Relaxed structures from a DFT study of NH2 adsorbed on hydroxylated bixbyite Y2O3(111), with 3.1 bridging OH per nm²

They can include metastable forms and reference structures, such as a clean host or a free molecule. Learned potentials proposed many of the starting structures, and made any amorphous part.

A slab (H14NO78Y48, net moment 1 μB), relaxed in r2SCAN+rVV10 with the first 49 atoms held:
141
Lattice="14.9658 0 0 -7.4829 12.9608 0 0 0 28" pbc="T T F"
H -1.825 3.313 5.002
H 5.525 9.718 5.001
H -3.696 12.884 5
H 0.259 6.599 5.153
H -1.896 9.438 5.152
H 1.629 9.884 5.155
O -1.912 3.443 5.949
O 5.454 9.578 5.948
O -3.539 12.895 5.947
O 0.044 6.606 6.089
O -1.782 9.615 6.089
O 1.737 9.692 6.09
O 3.625 6.319 6.573
O -3.821 6.657 6.573
O 0.195 12.936 6.573
O 10.947 0.073 6.771
O 9.253 3.142 6.771
O 2.075 3.438 6.77
O 5.58 3.372 6.772
O 7.615 6.438 6.772
O 9.425 9.44 6.77
Y -1.958 5.545 7.085
Y 3.656 8.487 7.086
Y -1.699 11.879 7.085
Y 3.739 2.058 7.239
Y 7.326 2.067 7.162
Y 11.31 2.204 7.24
Y 9.509 5.306 7.162
Y 5.612 5.577 7.162
Y 7.397 8.688 7.24
Y 1.765 5.472 7.426
Y -0.001 8.637 7.362
Y -3.624 8.691 7.426
Y 1.857 11.748 7.427
Y 0.221 2.395 7.503
Y -5.519 11.567 7.505
Y 5.295 11.95 7.504
O 1.839 0.818 7.775
O 13.335 1.179 7.775
O 7.274 10.954 7.776
O 5.481 0.798 8.087
O 11.531 4.343 8.086
O -0.264 4.528 8.118
O 5.435 7.81 8.087
O 3.69 10.464 8.118
O -3.429 10.92 8.118
O -1.657 7.545 8.301
O 1.773 7.75 8.301
O -0.12 10.617 8.302
O 7.568 2.315 9.307
O 5.69 5.24 9.312
O 9.173 5.398 9.306
O 11.023 1.928 9.476
O 3.641 2.443 9.484
O 7.779 8.579 9.479
O 2.047 5.155 9.647
O -4.037 8.604 9.643
O 1.989 12.154 9.641
O 0.23 2.144 9.735
O -5.735 11.684 9.736
O 5.507 12.081 9.731
Y 2.1 0.948 10.118
Y 13.092 1.344 10.11
Y 7.252 10.663 10.112
Y 5.616 1.344 10.186
Y 10.994 4.189 10.188
Y 5.834 7.42 10.19
Y 0.007 4.319 10.331
Y -3.741 10.783 10.317
Y 3.735 10.805 10.322
Y 7.482 4.321 10.35
Y 9.128 1.218 10.487
Y 3.963 4.441 10.509
Y 1.872 7.297 10.533
Y 9.346 7.295 10.487
Y -2.097 7.677 10.54
Y 0.224 10.939 10.533
O -0.222 6.481 10.913
O 1.973 9.53 10.9
O -1.751 9.904 10.909
O 4.03 0.015 11.004
O 12.93 3.471 11.004
O 5.488 9.458 11.009
O 7.182 0.064 11.189
O 11.318 6.189 11.19
O 3.941 6.697 11.196
O 5.789 3.235 11.393
O 9.27 3.395 11.389
O 7.386 6.329 11.394
O 13.177 0.86 12.34
O 7.622 10.979 12.349
O 1.664 1.099 12.37
O 0.271 4.112 12.536
O -4.048 10.657 12.53
O 3.774 11.136 12.527
O 9.528 0.828 12.584
O 3.446 4.276 12.628
O 9.477 7.839 12.584
O 1.641 7.488 12.825
O -1.833 7.804 12.861
O 0.195 10.651 12.852
Y 2.177 9.666 13.14
Y -1.966 10.009 13.145
Y -1.769 3.158 13.218
Y -0.187 6.23 13.167
Y 5.624 9.857 13.216
Y -3.873 12.868 13.194
Y 14.959 0.004 13.285
Y 3.634 6.447 13.425
Y -3.733 6.578 13.426
Y 0.081 12.909 13.423
Y 9.355 3.056 13.541
Y 5.473 3.359 13.533
Y 7.646 6.578 13.544
Y 11.316 0.148 13.57
Y 1.928 3.093 13.644
Y 9.171 9.722 13.569
O 7.349 2.199 13.93
O -2.065 5.198 13.877
O 9.39 5.267 13.926
O 5.709 5.51 13.943
O 4.008 8.579 13.88
O -1.952 12.142 13.877
O 3.868 1.939 14.106
O 11.343 2.314 14.09
O 7.282 8.675 14.099
O -0.115 2.011 14.529
O 1.768 5.342 14.635
O 5.74 11.894 14.556
O -5.7 11.979 14.569
O -3.917 8.719 14.702
O 2.019 11.986 14.698
H -0.177 2.092 15.484
H 5.847 11.703 15.492
H -5.593 12.116 15.513
H 1.7 5.317 15.593
H -3.76 8.727 15.65
H 1.957 11.842 15.646
N 2.576 2.655 15.99
H 2.726 1.698 16.306
H 3.341 3.177 16.418

A slab (H14NO78Y48, net moment 1 μB), relaxed in r2SCAN+rVV10 with the first 49 atoms held:
141
Lattice="14.9658 0 0 -7.4829 12.9608 0 0 0 28" pbc="T T F"
H -1.825 3.313 5.002
H 5.525 9.718 5.001
H -3.696 12.884 5
H 0.259 6.599 5.153
H -1.896 9.438 5.152
H 1.629 9.884 5.155
O -1.912 3.443 5.949
O 5.454 9.578 5.948
O -3.539 12.895 5.947
O 0.044 6.606 6.089
O -1.782 9.615 6.089
O 1.737 9.692 6.09
O 3.625 6.319 6.573
O -3.821 6.657 6.573
O 0.195 12.936 6.573
O 10.947 0.073 6.771
O 9.253 3.142 6.771
O 2.075 3.438 6.77
O 5.58 3.372 6.772
O 7.615 6.438 6.772
O 9.425 9.44 6.77
Y -1.958 5.545 7.085
Y 3.656 8.487 7.086
Y -1.699 11.879 7.085
Y 3.739 2.058 7.239
Y 7.326 2.067 7.162
Y 11.31 2.204 7.24
Y 9.509 5.306 7.162
Y 5.612 5.577 7.162
Y 7.397 8.688 7.24
Y 1.765 5.472 7.426
Y -0.001 8.637 7.362
Y -3.624 8.691 7.426
Y 1.857 11.748 7.427
Y 0.221 2.395 7.503
Y -5.519 11.567 7.505
Y 5.295 11.95 7.504
O 1.839 0.818 7.775
O 13.335 1.179 7.775
O 7.274 10.954 7.776
O 5.481 0.798 8.087
O 11.531 4.343 8.086
O -0.264 4.528 8.118
O 5.435 7.81 8.087
O 3.69 10.464 8.118
O -3.429 10.92 8.118
O -1.657 7.545 8.301
O 1.773 7.75 8.301
O -0.12 10.617 8.302
O 7.569 2.315 9.309
O 5.696 5.238 9.312
O 9.171 5.396 9.308
O 11.022 1.926 9.476
O 3.64 2.448 9.483
O 7.782 8.58 9.476
O 2.045 5.155 9.646
O -4.034 8.607 9.644
O 1.99 12.151 9.643
O 0.227 2.146 9.731
O -5.734 11.684 9.734
O 5.507 12.081 9.731
Y 2.1 0.948 10.11
Y 13.092 1.342 10.108
Y 7.254 10.662 10.108
Y 5.612 1.344 10.187
Y 10.99 4.188 10.188
Y 5.828 7.418 10.194
Y 0 4.324 10.319
Y -3.741 10.79 10.323
Y 3.736 10.801 10.32
Y 7.479 4.317 10.357
Y 9.127 1.215 10.488
Y 3.967 4.454 10.511
Y 1.881 7.295 10.542
Y 9.349 7.297 10.479
Y -2.093 7.681 10.541
Y 0.225 10.936 10.534
O -0.218 6.483 10.918
O 1.975 9.525 10.909
O -1.751 9.905 10.911
O 4.025 0.022 11.011
O 12.924 3.467 11.003
O 5.494 9.461 11.003
O 7.183 0.062 11.188
O 11.321 6.191 11.186
O 3.941 6.7 11.193
O 5.782 3.228 11.401
O 9.269 3.392 11.395
O 7.391 6.33 11.392
O 13.181 0.862 12.346
O 1.641 1.104 12.35
O 7.627 10.975 12.35
O 0.267 4.095 12.509
O -4.048 10.658 12.533
O 3.781 11.142 12.522
O 9.53 0.829 12.588
O 3.445 4.293 12.627
O 9.479 7.841 12.583
O 1.635 7.48 12.863
O -1.831 7.803 12.864
O 0.193 10.65 12.852
Y 2.182 9.671 13.147
Y -1.97 10.013 13.146
Y -1.764 3.148 13.207
Y -0.193 6.215 13.171
Y 5.628 9.857 13.206
Y -3.871 12.898 13.216
Y 7.48 12.955 13.284
Y -3.722 6.577 13.421
Y 0.083 12.901 13.422
Y 9.354 3.049 13.544
Y 5.444 3.303 13.543
Y 3.589 6.436 13.492
Y 7.69 6.588 13.528
Y 11.318 0.144 13.57
Y 1.931 3.079 13.573
Y 9.181 9.73 13.576
O 7.345 2.186 13.935
O -2.068 5.185 13.866
O 9.411 5.264 13.927
O 5.766 5.481 13.921
O 4.014 8.592 13.857
O -1.951 12.148 13.876
O 3.801 1.962 14.108
O 11.35 2.31 14.096
O 7.285 8.671 14.117
O -0.056 2.018 14.559
O 1.66 5.213 14.64
O 5.744 11.898 14.56
O -5.701 11.98 14.563
O -3.916 8.715 14.704
O 2.028 11.965 14.693
H -0.287 2.05 15.491
H 5.854 11.693 15.492
H -5.576 12.182 15.494
H 1.794 5.418 15.569
H 1.963 11.824 15.641
H -3.757 8.727 15.651
N 4.428 6.254 15.812
H 5.064 7.046 15.925
H 4.815 5.507 16.385

A slab (H14NO78Y48, net moment 1 μB), relaxed in r2SCAN+rVV10 with the first 49 atoms held:
141
Lattice="14.9658 0 0 -7.4829 12.9608 0 0 0 28" pbc="T T F"
H -1.825 3.313 5.002
H 5.525 9.718 5.001
H -3.696 12.884 5
H 0.259 6.599 5.153
H -1.896 9.438 5.152
H 1.629 9.884 5.155
O -1.912 3.443 5.949
O 5.454 9.578 5.948
O -3.539 12.895 5.947
O 0.044 6.606 6.089
O -1.782 9.615 6.089
O 1.737 9.692 6.09
O 3.625 6.319 6.573
O -3.821 6.657 6.573
O 0.195 12.936 6.573
O 10.947 0.073 6.771
O 9.253 3.142 6.771
O 2.075 3.438 6.77
O 5.58 3.372 6.772
O 7.615 6.438 6.772
O 9.425 9.44 6.77
Y -1.958 5.545 7.085
Y 3.656 8.487 7.086
Y -1.699 11.879 7.085
Y 3.739 2.058 7.239
Y 7.326 2.067 7.162
Y 11.31 2.204 7.24
Y 9.509 5.306 7.162
Y 5.612 5.577 7.162
Y 7.397 8.688 7.24
Y 1.765 5.472 7.426
Y -0.001 8.637 7.362
Y -3.624 8.691 7.426
Y 1.857 11.748 7.427
Y 0.221 2.395 7.503
Y -5.519 11.567 7.505
Y 5.295 11.95 7.504
O 1.839 0.818 7.775
O 13.335 1.179 7.775
O 7.274 10.954 7.776
O 5.481 0.798 8.087
O 11.531 4.343 8.086
O -0.264 4.528 8.118
O 5.435 7.81 8.087
O 3.69 10.464 8.118
O -3.429 10.92 8.118
O -1.657 7.545 8.301
O 1.773 7.75 8.301
O -0.12 10.617 8.302
O 7.567 2.319 9.305
O 5.692 5.242 9.308
O 9.169 5.391 9.305
O 11.029 1.929 9.475
O 3.636 2.442 9.48
O 7.776 8.58 9.475
O 2.037 5.16 9.646
O -4.037 8.606 9.643
O 1.998 12.155 9.637
O 0.229 2.148 9.734
O -5.728 11.676 9.739
O 5.509 12.082 9.733
Y 2.101 0.939 10.113
Y 13.094 1.343 10.112
Y 7.255 10.662 10.114
Y 5.613 1.343 10.189
Y 10.991 4.189 10.187
Y 5.83 7.422 10.189
Y -0.001 4.321 10.324
Y -3.731 10.781 10.346
Y 3.738 10.803 10.32
Y 7.476 4.317 10.359
Y 9.13 1.222 10.478
Y 3.964 4.442 10.49
Y 1.866 7.298 10.539
Y 9.338 7.293 10.475
Y -2.11 7.69 10.523
Y 0.232 10.948 10.525
O -0.237 6.488 10.922
O 1.981 9.52 10.904
O -1.729 9.892 10.91
O 4.025 0.013 11.014
O 12.928 3.47 11.012
O 5.489 9.46 11.006
O 7.192 0.078 11.175
O 11.315 6.189 11.185
O 3.932 6.706 11.192
O 5.777 3.232 11.394
O 9.271 3.394 11.387
O 7.376 6.328 11.388
O 13.187 0.867 12.352
O 1.643 1.103 12.351
O 7.621 10.978 12.35
O 0.267 4.118 12.532
O 3.777 11.139 12.526
O 9.545 0.839 12.577
O 3.423 4.288 12.59
O 9.459 7.83 12.562
O -4.016 10.634 12.575
O 0.236 10.701 12.813
O 1.621 7.476 12.864
O -1.879 7.789 12.86
Y 2.183 9.674 13.141
Y -1.764 3.153 13.219
Y -0.209 6.223 13.159
Y 5.626 9.857 13.212
Y -1.879 10.049 13.189
Y -3.865 12.891 13.222
Y 7.485 12.95 13.289
Y 3.641 6.436 13.424
Y 11.169 6.543 13.434
Y 0.101 12.93 13.413
Y 9.353 3.046 13.537
Y 5.441 3.33 13.545
Y 7.621 6.571 13.54
Y 11.323 0.148 13.573
Y 1.946 3.073 13.571
Y 9.179 9.698 13.583
O 7.347 2.205 13.92
O -2.077 5.195 13.886
O 9.363 5.249 13.914
O 5.689 5.5 13.927
O 4.006 8.575 13.872
O -1.927 12.182 13.86
O 3.804 1.966 14.099
O 11.354 2.314 14.101
O 7.265 8.665 14.086
O -0.05 2.029 14.565
O 5.745 11.9 14.563
O -5.7 11.974 14.567
O 1.838 5.227 14.694
O 2.032 11.991 14.697
O -4.14 8.506 14.805
N -0.986 8.631 15.025
H -0.038 8.273 15.172
H -0.282 2.037 15.497
H -1.62 7.958 15.459
H 5.85 11.69 15.495
H -5.582 12.172 15.5
H 1.768 5.335 15.646
H 1.952 11.854 15.644
H -3.965 8.592 15.745

A slab (H14NO78Y48, net moment 1 μB), relaxed in r2SCAN+rVV10 with the first 49 atoms held:
141
Lattice="14.9658 0 0 -7.4829 12.9608 0 0 0 28" pbc="T T F"
H -1.825 3.313 5.002
H 5.525 9.718 5.001
H -3.696 12.884 5
H 0.259 6.599 5.153
H -1.896 9.438 5.152
H 1.629 9.884 5.155
O -1.912 3.443 5.949
O 5.454 9.578 5.948
O -3.539 12.895 5.947
O 0.044 6.606 6.089
O -1.782 9.615 6.089
O 1.737 9.692 6.09
O 3.625 6.319 6.573
O -3.821 6.657 6.573
O 0.195 12.936 6.573
O 10.947 0.073 6.771
O 9.253 3.142 6.771
O 2.075 3.438 6.77
O 5.58 3.372 6.772
O 7.615 6.438 6.772
O 9.425 9.44 6.77
Y -1.958 5.545 7.085
Y 3.656 8.487 7.086
Y -1.699 11.879 7.085
Y 3.739 2.058 7.239
Y 7.326 2.067 7.162
Y 11.31 2.204 7.24
Y 9.509 5.306 7.162
Y 5.612 5.577 7.162
Y 7.397 8.688 7.24
Y 1.765 5.472 7.426
Y -0.001 8.637 7.362
Y -3.624 8.691 7.426
Y 1.857 11.748 7.427
Y 0.221 2.395 7.503
Y -5.519 11.567 7.505
Y 5.295 11.95 7.504
O 1.839 0.818 7.775
O 13.335 1.179 7.775
O 7.274 10.954 7.776
O 5.481 0.798 8.087
O 11.531 4.343 8.086
O -0.264 4.528 8.118
O 5.435 7.81 8.087
O 3.69 10.464 8.118
O -3.429 10.92 8.118
O -1.657 7.545 8.301
O 1.773 7.75 8.301
O -0.12 10.617 8.302
O 7.572 2.31 9.308
O 5.704 5.237 9.306
O 9.172 5.392 9.307
O 11.026 1.926 9.476
O 3.642 2.439 9.478
O 7.781 8.582 9.475
O 2.042 5.153 9.645
O -4.037 8.606 9.641
O 1.993 12.149 9.642
O 0.23 2.152 9.736
O -5.734 11.682 9.736
O 5.507 12.081 9.733
Y 2.1 0.947 10.113
Y 13.097 1.344 10.111
Y 7.252 10.662 10.112
Y 5.616 1.337 10.19
Y 10.992 4.185 10.187
Y 5.836 7.418 10.188
Y 0.001 4.333 10.339
Y -3.744 10.788 10.326
Y 3.738 10.8 10.323
Y 7.481 4.314 10.359
Y 9.131 1.214 10.485
Y 3.972 4.438 10.486
Y 1.873 7.285 10.537
Y 9.341 7.293 10.479
Y -2.101 7.677 10.522
Y 0.233 10.934 10.531
O -0.231 6.498 10.926
O 1.977 9.52 10.903
O -1.746 9.903 10.909
O 4.026 0.016 11.013
O 12.929 3.469 11.008
O 5.492 9.458 11.009
O 7.188 0.055 11.189
O 11.314 6.189 11.182
O 3.952 6.692 11.182
O 5.787 3.224 11.393
O 9.274 3.388 11.392
O 7.386 6.328 11.389
O 13.185 0.861 12.348
O 1.645 1.1 12.353
O 7.624 10.975 12.351
O 0.272 4.117 12.546
O -4.039 10.648 12.543
O 3.773 11.127 12.533
O 9.536 0.825 12.582
O 3.438 4.276 12.585
O 9.469 7.833 12.576
O 1.67 7.453 12.821
O -1.887 7.816 12.849
O 0.206 10.642 12.86
Y 2.187 9.636 13.136
Y -1.954 10.038 13.139
Y -1.757 3.16 13.214
Y -0.189 6.261 13.222
Y 5.627 9.853 13.216
Y -3.871 12.902 13.22
Y 7.483 12.956 13.288
Y 3.653 6.423 13.418
Y 11.186 6.543 13.419
Y 0.093 12.909 13.426
Y 9.354 3.04 13.542
Y 5.448 3.322 13.544
Y 7.628 6.568 13.541
Y 11.32 0.144 13.572
Y 1.949 3.083 13.578
Y 9.175 9.713 13.571
O 7.348 2.183 13.925
O -2.09 5.194 13.856
O 9.372 5.253 13.923
O 5.709 5.488 13.924
O 4.019 8.564 13.875
O -1.943 12.149 13.877
O 3.811 1.96 14.099
O 11.353 2.308 14.096
O 7.28 8.668 14.098
O -0.049 2.023 14.567
O 5.745 11.897 14.563
O -5.697 11.973 14.564
O 1.895 5.213 14.688
O 2.02 12.002 14.712
O -3.964 8.643 14.754
N -0.673 7.904 15.053
H -0.301 8.841 15.235
H -1.62 7.9 15.436
H -0.282 2.032 15.499
H 5.851 11.691 15.495
H -5.577 12.174 15.496
H 1.755 5.402 15.619
H -3.933 8.672 15.714
H 1.964 11.876 15.663

A slab (H14NO78Y48, net moment 1 μB), relaxed in r2SCAN+rVV10 with the first 49 atoms held:
141
Lattice="14.9658 0 0 -7.4829 12.9608 0 0 0 28" pbc="T T F"
H -1.825 3.313 5.002
H 5.525 9.718 5.001
H -3.696 12.884 5
H 0.259 6.599 5.153
H -1.896 9.438 5.152
H 1.629 9.884 5.155
O -1.912 3.443 5.949
O 5.454 9.578 5.948
O -3.539 12.895 5.947
O 0.044 6.606 6.089
O -1.782 9.615 6.089
O 1.737 9.692 6.09
O 3.625 6.319 6.573
O -3.821 6.657 6.573
O 0.195 12.936 6.573
O 10.947 0.073 6.771
O 9.253 3.142 6.771
O 2.075 3.438 6.77
O 5.58 3.372 6.772
O 7.615 6.438 6.772
O 9.425 9.44 6.77
Y -1.958 5.545 7.085
Y 3.656 8.487 7.086
Y -1.699 11.879 7.085
Y 3.739 2.058 7.239
Y 7.326 2.067 7.162
Y 11.31 2.204 7.24
Y 9.509 5.306 7.162
Y 5.612 5.577 7.162
Y 7.397 8.688 7.24
Y 1.765 5.472 7.426
Y -0.001 8.637 7.362
Y -3.624 8.691 7.426
Y 1.857 11.748 7.427
Y 0.221 2.395 7.503
Y -5.519 11.567 7.505
Y 5.295 11.95 7.504
O 1.839 0.818 7.775
O 13.335 1.179 7.775
O 7.274 10.954 7.776
O 5.481 0.798 8.087
O 11.531 4.343 8.086
O -0.264 4.528 8.118
O 5.435 7.81 8.087
O 3.69 10.464 8.118
O -3.429 10.92 8.118
O -1.657 7.545 8.301
O 1.773 7.75 8.301
O -0.12 10.617 8.302
O 7.572 2.312 9.307
O 5.7 5.241 9.307
O 9.176 5.397 9.307
O 11.027 1.928 9.478
O 3.641 2.442 9.479
O 7.779 8.579 9.477
O 2.045 5.155 9.644
O -4.037 8.61 9.644
O 1.991 12.149 9.643
O 0.23 2.148 9.736
O -5.736 11.686 9.736
O 5.503 12.081 9.733
Y 2.103 0.945 10.118
Y 13.094 1.342 10.114
Y 7.25 10.662 10.111
Y 5.614 1.337 10.192
Y 10.994 4.191 10.189
Y 5.838 7.42 10.189
Y 0.002 4.321 10.321
Y -3.741 10.796 10.326
Y 3.735 10.8 10.322
Y 7.486 4.318 10.352
Y 9.132 1.216 10.485
Y 3.972 4.439 10.486
Y 1.876 7.292 10.536
Y 9.347 7.297 10.489
Y -2.105 7.688 10.534
Y 0.226 10.934 10.534
O -0.225 6.487 10.908
O 1.974 9.517 10.909
O -1.751 9.909 10.91
O 4.022 0.024 11.023
O 12.932 3.473 11.009
O 5.484 9.456 11.004
O 7.188 0.059 11.186
O 11.319 6.191 11.188
O 3.942 6.696 11.191
O 5.791 3.23 11.389
O 9.273 3.393 11.392
O 7.389 6.328 11.39
O 13.179 0.87 12.35
O 7.607 10.977 12.338
O 1.653 1.116 12.363
O 0.275 4.125 12.53
O -4.04 10.657 12.533
O 3.77 11.132 12.528
O 9.535 0.832 12.583
O 3.442 4.271 12.589
O 9.478 7.837 12.586
O 1.639 7.46 12.856
O -1.835 7.808 12.853
O 0.197 10.645 12.853
Y -0.213 6.245 13.143
Y 2.179 9.658 13.147
Y -1.973 10.015 13.148
Y -1.764 3.155 13.218
Y 5.625 9.855 13.213
Y -3.901 12.878 13.244
Y 7.484 12.948 13.296
Y 3.653 6.432 13.424
Y -3.74 6.583 13.426
Y 0.094 12.904 13.415
Y 9.359 3.053 13.544
Y 5.472 3.346 13.534
Y 7.65 6.577 13.539
Y 11.321 0.145 13.571
Y 1.935 3.092 13.568
Y 9.169 9.735 13.579
O 7.349 2.191 13.936
O -2.066 5.198 13.871
O 9.395 5.263 13.925
O 5.713 5.501 13.922
O 4.01 8.567 13.873
O -1.94 12.155 13.884
O 3.83 1.986 14.116
O 11.353 2.314 14.099
O 7.277 8.67 14.087
O -5.78 11.933 14.526
O -0.05 2.041 14.559
O 5.732 11.898 14.555
O 1.894 5.208 14.705
O -3.902 8.723 14.694
O 2.022 11.98 14.696
H -5.333 12.252 15.33
H -0.272 2.027 15.494
H 5.886 11.695 15.482
H -3.763 8.751 15.644
H 1.962 11.842 15.645
H 1.796 5.342 15.651
H 4.725 0.12 15.821
N 3.727 0.302 15.969
H 3.679 1.175 16.493
